Relaxed structures: P42/mnm RuO2(110) on Cmcm NiB(010)

4 cells of RuO2(110) on 9 of NiB(010), with [1-1-2] along [100]; the film is strained by +0.4% and −1.9% in the plane and +0.3% along its normal. The learned potential PET-MAD placed the film on the substrate, for up to three pairs of terminations. DFT then relaxed up to 6 Å on each side of the interface, with the rest of the substrate held and the rest of the film rigid, and the same atoms of each slab alone.

The interface (54 B, 54 Ni, 64 O and 32 Ru atoms), relaxed in r2SCAN+rVV10:
204
Lattice="8.7238 0 0 0 8.877 0 0 0 35.84" pbc="T T F"
Ni 0.002 0.741 6.612
Ni 2.91 0.741 6.612
Ni 5.818 0.741 6.612
Ni 0.002 3.7 6.612
Ni 2.91 3.7 6.612
Ni 5.818 3.7 6.612
Ni 0.002 6.659 6.612
Ni 2.91 6.659 6.612
Ni 5.818 6.659 6.612
B 1.454 2.22 7.023
B 4.362 2.22 7.023
B 7.27 2.22 7.023
B 1.454 5.179 7.023
B 4.362 5.179 7.023
B 7.27 5.179 7.023
B 1.454 8.138 7.023
B 4.362 8.138 7.023
B 7.27 8.138 7.023
B 1.455 0.741 8.051
B 4.363 0.741 8.051
B 7.271 0.741 8.051
B 1.455 3.7 8.051
B 4.363 3.7 8.051
B 7.271 3.7 8.051
B 1.455 6.659 8.051
B 4.363 6.659 8.051
B 7.271 6.659 8.051
Ni 2.906 2.22 8.659
Ni 5.814 2.22 8.659
Ni 8.722 2.22 8.659
Ni 2.906 5.179 8.659
Ni 5.814 5.179 8.659
Ni 8.722 5.179 8.659
Ni 2.906 8.138 8.659
Ni 5.814 8.138 8.659
Ni 8.722 8.138 8.659
Ni 1.452 0.74 10.147
Ni 4.359 0.74 10.147
Ni 7.268 0.74 10.147
Ni 1.452 3.699 10.147
Ni 4.359 3.699 10.147
Ni 7.268 3.699 10.147
Ni 1.452 6.658 10.147
Ni 4.359 6.658 10.147
Ni 7.268 6.658 10.147
B 0 2.219 10.709
B 2.908 2.219 10.709
B 5.816 2.219 10.709
B 0 5.178 10.709
B 2.908 5.178 10.709
B 5.816 5.178 10.709
B 0 8.137 10.709
B 2.908 8.137 10.709
B 5.816 8.137 10.709
B 0.006 0.742 11.737
B 2.911 0.744 11.73
B 5.807 0.746 11.701
B 0.011 3.692 11.703
B 2.901 3.692 11.733
B 5.808 3.697 11.734
B 0.014 6.661 11.7
B 2.908 6.658 11.717
B 5.799 6.652 11.702
Ni 1.475 2.193 12.319
Ni 4.34 2.236 12.316
Ni 7.271 2.224 12.285
Ni 4.341 5.144 12.308
Ni 1.48 5.177 12.275
Ni 7.267 5.173 12.274
Ni 4.338 8.137 12.277
Ni 7.271 8.138 12.267
Ni 1.471 8.17 12.308
Ni 5.804 0.756 13.727
Ni 0.037 3.69 13.732
Ni 0.06 6.65 13.726
Ni 5.747 6.654 13.728
Ni 2.909 0.722 13.842
Ni 0.011 0.757 13.842
Ni 2.898 3.709 13.84
Ni 5.793 3.686 13.848
Ni 2.912 6.666 13.781
B 7.27 2.217 14.344
B 7.359 5.145 14.315
B 1.451 5.167 14.338
B 4.38 8.138 14.347
B 7.197 8.185 14.295
B 4.386 2.233 14.426
B 1.452 2.19 14.477
B 4.337 5.152 14.517
B 1.488 8.154 14.484
B 7.264 6.67 15.126
B 7.291 3.722 15.346
B 4.42 0.742 15.356
B 7.269 0.722 15.394
B 1.446 3.685 15.427
B 1.447 6.675 15.392
B 4.378 6.65 15.435
B 1.453 0.705 15.618
B 4.409 3.696 15.613
Ni 5.966 5.361 15.764
Ni 8.568 7.997 15.752
Ni 5.971 2.083 15.912
Ni 2.933 2.228 15.862
Ni 8.613 2.356 15.878
Ni 0.114 5.102 15.877
Ni 2.743 5.292 15.889
Ni 3.127 8.05 15.941
Ni 5.77 8.189 15.872
O 1.861 0.709 16.971
O 4.416 3.329 16.974
O 6.324 5.445 17.523
O 8.521 7.667 17.522
O 0.023 5.18 18.437
O 6.09 7.927 18.41
O 4.389 0.738 18.506
Ru 6.34 1.008 18.474
O 8.285 1.26 18.488
O 6.578 2.969 18.544
Ru 8.514 3.226 18.481
O 1.74 3.482 18.478
Ru 1.962 5.443 18.493
O 3.913 5.695 18.491
O 2.203 7.388 18.55
Ru 4.151 7.651 18.483
Ru 3.064 2.103 18.605
Ru 5.249 4.336 18.636
Ru 0.879 8.761 18.636
Ru 7.415 6.562 18.664
O 1.992 1.019 19.782
O 4.136 3.199 19.777
O 6.317 5.44 19.855
O 8.519 7.677 19.856
O 6.352 0.98 20.433
O 8.54 3.192 20.44
O 2.001 5.414 20.447
O 4.171 7.638 20.438
O 0.053 0.725 21.719
Ru 1.998 0.989 21.729
O 3.937 1.24 21.71
Ru 7.444 2.089 21.674
O 2.229 2.94 21.722
Ru 4.166 3.193 21.727
O 6.111 3.456 21.705
Ru 0.904 4.306 21.676
O 4.405 5.153 21.72
O 8.297 5.681 21.707
Ru 3.083 6.528 21.678
O 6.592 7.376 21.723
O 1.759 7.905 21.71
Ru 5.263 8.748 21.672
Ru 6.348 5.413 21.753
Ru 8.54 7.644 21.754
O 6.354 0.98 22.939
O 8.535 3.2 22.939
O 1.992 5.419 22.939
O 4.173 7.638 22.939
O 1.99 0.983 23.642
O 4.171 3.203 23.642
O 6.352 5.422 23.642
O 8.533 7.641 23.642
O 4.412 0.717 24.877
Ru 6.351 0.983 24.893
O 8.291 1.25 24.876
Ru 3.079 2.093 24.861
O 6.593 2.936 24.877
Ru 8.532 3.202 24.893
O 1.748 3.469 24.876
Ru 5.26 4.312 24.861
O 0.05 5.156 24.877
Ru 1.989 5.421 24.893
O 3.929 5.689 24.876
Ru 7.441 6.531 24.861
O 2.231 7.375 24.877
Ru 4.17 7.64 24.893
O 6.11 7.908 24.876
Ru 0.898 8.751 24.861
O 1.989 0.982 26.075
O 4.17 3.202 26.075
O 6.351 5.421 26.075
O 8.532 7.64 26.075
O 6.356 0.979 26.834
O 8.537 3.198 26.834
O 1.995 5.417 26.834
O 4.176 7.636 26.834
Ru 1.992 0.982 27.95
Ru 4.173 3.201 27.95
Ru 6.354 5.42 27.95
Ru 8.535 7.639 27.95
O 0.063 0.705 28.094
O 3.92 1.26 28.084
Ru 7.442 2.09 28.124
O 2.244 2.924 28.094
O 6.101 3.479 28.084
Ru 0.899 4.309 28.124
O 4.425 5.143 28.094
O 8.282 5.699 28.084
Ru 3.08 6.529 28.124
O 6.606 7.362 28.094
O 1.74 7.918 28.084
Ru 5.261 8.748 28.124
O 6.347 0.983 29.223
O 8.528 3.203 29.223
O 1.985 5.422 29.223
O 4.166 7.641 29.223

The strained slab of P42/mnm RuO2(110) alone (64 O and 32 Ru atoms), relaxed in r2SCAN+rVV10:
96
Lattice="8.7238 0 0 0 8.877 0 0 0 25.6" pbc="T T F"
O 1.99 0.982 6.868
O 4.171 3.201 6.869
O 6.352 5.42 6.869
O 8.533 7.639 6.869
O 4.429 0.701 8.016
O 8.284 1.253 8.023
Ru 3.085 2.087 7.952
O 6.61 2.92 8.016
O 1.741 3.473 8.023
Ru 5.266 4.306 7.952
O 0.067 5.139 8.016
O 3.922 5.692 8.023
Ru 7.447 6.525 7.952
O 2.248 7.358 8.016
O 6.103 7.911 8.023
Ru 0.905 8.745 7.952
Ru 6.357 0.977 8.168
Ru 8.537 3.196 8.168
Ru 1.995 5.415 8.168
Ru 4.176 7.635 8.168
O 1.994 0.978 9.266
O 4.175 3.197 9.266
O 6.356 5.416 9.266
O 8.537 7.636 9.266
O 6.354 0.981 10.025
O 8.534 3.2 10.025
O 1.992 5.419 10.025
O 4.173 7.638 10.025
O 0.052 0.716 11.205
Ru 1.992 0.98 11.191
O 3.933 1.245 11.208
Ru 7.444 2.09 11.241
O 2.233 2.935 11.205
Ru 4.173 3.2 11.191
O 6.113 3.464 11.208
Ru 0.902 4.309 11.241
O 4.414 5.155 11.205
Ru 6.354 5.419 11.191
O 8.294 5.683 11.208
Ru 3.083 6.528 11.241
O 6.595 7.374 11.205
Ru 8.535 7.638 11.191
O 1.752 7.902 11.208
Ru 5.263 8.748 11.241
O 6.354 0.98 12.45
O 8.535 3.199 12.45
O 1.992 5.418 12.45
O 4.173 7.638 12.45
O 1.991 0.983 13.153
O 4.172 3.202 13.153
O 6.353 5.421 13.153
O 8.534 7.64 13.153
O 4.413 0.717 14.388
Ru 6.352 0.982 14.404
O 8.292 1.249 14.387
Ru 3.08 2.092 14.372
O 6.594 2.936 14.388
Ru 8.533 3.201 14.404
O 1.749 3.469 14.387
Ru 5.261 4.311 14.372
O 0.051 5.155 14.388
Ru 1.99 5.42 14.404
O 3.93 5.688 14.387
Ru 7.442 6.531 14.372
O 2.232 7.374 14.388
Ru 4.171 7.64 14.404
O 6.111 7.907 14.387
Ru 0.899 8.75 14.372
O 1.99 0.982 15.586
O 4.171 3.201 15.586
O 6.352 5.42 15.586
O 8.533 7.64 15.586
O 6.357 0.978 16.345
O 8.538 3.197 16.345
O 1.995 5.416 16.345
O 4.176 7.636 16.345
Ru 1.993 0.981 17.461
Ru 4.174 3.2 17.461
Ru 6.355 5.42 17.461
Ru 8.536 7.639 17.461
O 0.064 0.704 17.605
O 3.921 1.259 17.595
Ru 7.443 2.09 17.635
O 2.245 2.923 17.605
O 6.102 3.479 17.595
Ru 0.9 4.309 17.635
O 4.426 5.142 17.605
O 8.283 5.698 17.595
Ru 3.081 6.528 17.635
O 6.606 7.362 17.605
O 1.74 7.917 17.595
Ru 5.262 8.747 17.635
O 6.348 0.983 18.734
O 8.529 3.202 18.734
O 1.986 5.421 18.734
O 4.167 7.64 18.734
